Relaxed crystal structures

Cu2Ta4O11 (C2/c), no spin, relaxed in r2SCAN+U:
{"group": "C2/c", "cell": {"a": 10.655, "b": 6.32, "c": 12.977, "beta": 106.97}, "sites": [["Cu", "4a", 0, 0, 0], ["Cu", "4c", 0.25, 0.25, 0], ["Ta", "4d", 0.25, 0.25, 0.5], ["Ta", "4e", 0, 0.3937, 0.25], ["Ta", "8f", 0.1838, 0.0727, 0.7521], ["O", "4e", 0, 0.9684, 0.25], ["O", "8f", 0.0838, 0.338, 0.4017], ["O", "8f", 0.1288, 0.3826, 0.7501], ["O", "8f", 0.1562, 0.2406, 0.2234], ["O", "8f", 0.158, 0.1017, 0.5939], ["O", "8f", 0.2409, 0.0137, 0.9098]]}

Ta2O5 (C2/c), no spin, relaxed in r2SCAN+U:
{"group": "C2/c", "cell": {"a": 12.82, "b": 4.867, "c": 5.534, "beta": 103.82}, "sites": [["Ta", "8f", 0.1403, 0.2463, 0.2654], ["O", "4e", 0, 0.1032, 0.25], ["O", "8f", 0.1103, 0.4452, 0.975], ["O", "8f", 0.2951, 0.4293, 0.3724]]}

Cu2Ta4O11 (P21/c), relaxed in r2SCAN+U:
{"group": "P2_1/n", "cell": {"a": 10.881, "b": 6.183, "c": 12.893, "beta": 105.42}, "sites": [["Cu", "2a", 0, 0, 0], ["Cu", "2d", 0, 0, 0.5], ["Cu", "4e", 0.2523, 0.2534, 0.001], ["Ta", "4e", 0.2495, 0.2568, 0.5017], ["Ta", "4e", 0.9992, 0.8759, 0.7489], ["Ta", "4e", 0.1727, 0.4209, 0.7477], ["Ta", "4e", 0.817, 0.428, 0.7555], ["O", "4e", 0.9969, 0.5067, 0.7501], ["O", "4e", 0.0795, 0.1502, 0.4083], ["O", "4e", 0.9196, 0.147, 0.0919], ["O", "4e", 0.1107, 0.1295, 0.749], ["O", "4e", 0.8722, 0.1201, 0.7503], ["O", "4e", 0.1568, 0.2516, 0.2198], ["O", "4e", 0.8391, 0.2521, 0.2744], ["O", "4e", 0.1665, 0.4038, 0.598], ["O", "4e", 0.8306, 0.3998, 0.9047], ["O", "4e", 0.2357, 0.4898, 0.9061], ["O", "4e", 0.7669, 0.4876, 0.5929]]}

Cu2Ta4O11 (P21/c), relaxed in r2SCAN+U:
{"group": "P2_1/n", "cell": {"a": 10.663, "b": 6.299, "c": 12.918, "beta": 106.13}, "sites": [["Cu", "2a", 0, 0, 0], ["Cu", "2b", 0.5, 0, 0], ["Cu", "4e", 0.2533, 0.2388, -0.0025], ["Ta", "4e", 0.249, 0.7258, 0.0042], ["Ta", "4e", 0.0011, 0.1089, 0.2496], ["Ta", "4e", 0.182, 0.4271, 0.7464], ["Ta", "4e", 0.8181, 0.4302, 0.7478], ["O", "4e", -0.0001, 0.5228, 0.2517], ["O", "4e", 0.1289, 0.1179, 0.7527], ["O", "4e", 0.8741, 0.121, 0.751], ["O", "4e", 0.156, 0.2557, 0.2202], ["O", "4e", 0.8425, 0.2565, 0.2725], ["O", "4e", 0.1641, 0.5974, 0.098], ["O", "4e", 0.4195, 0.657, 0.0985], ["O", "4e", 0.0815, 0.8473, 0.909], ["O", "4e", 0.3422, 0.8981, 0.9079], ["O", "4e", 0.2391, 0.4811, 0.9084], ["O", "4e", 0.2615, 0.0058, 0.0905]]}
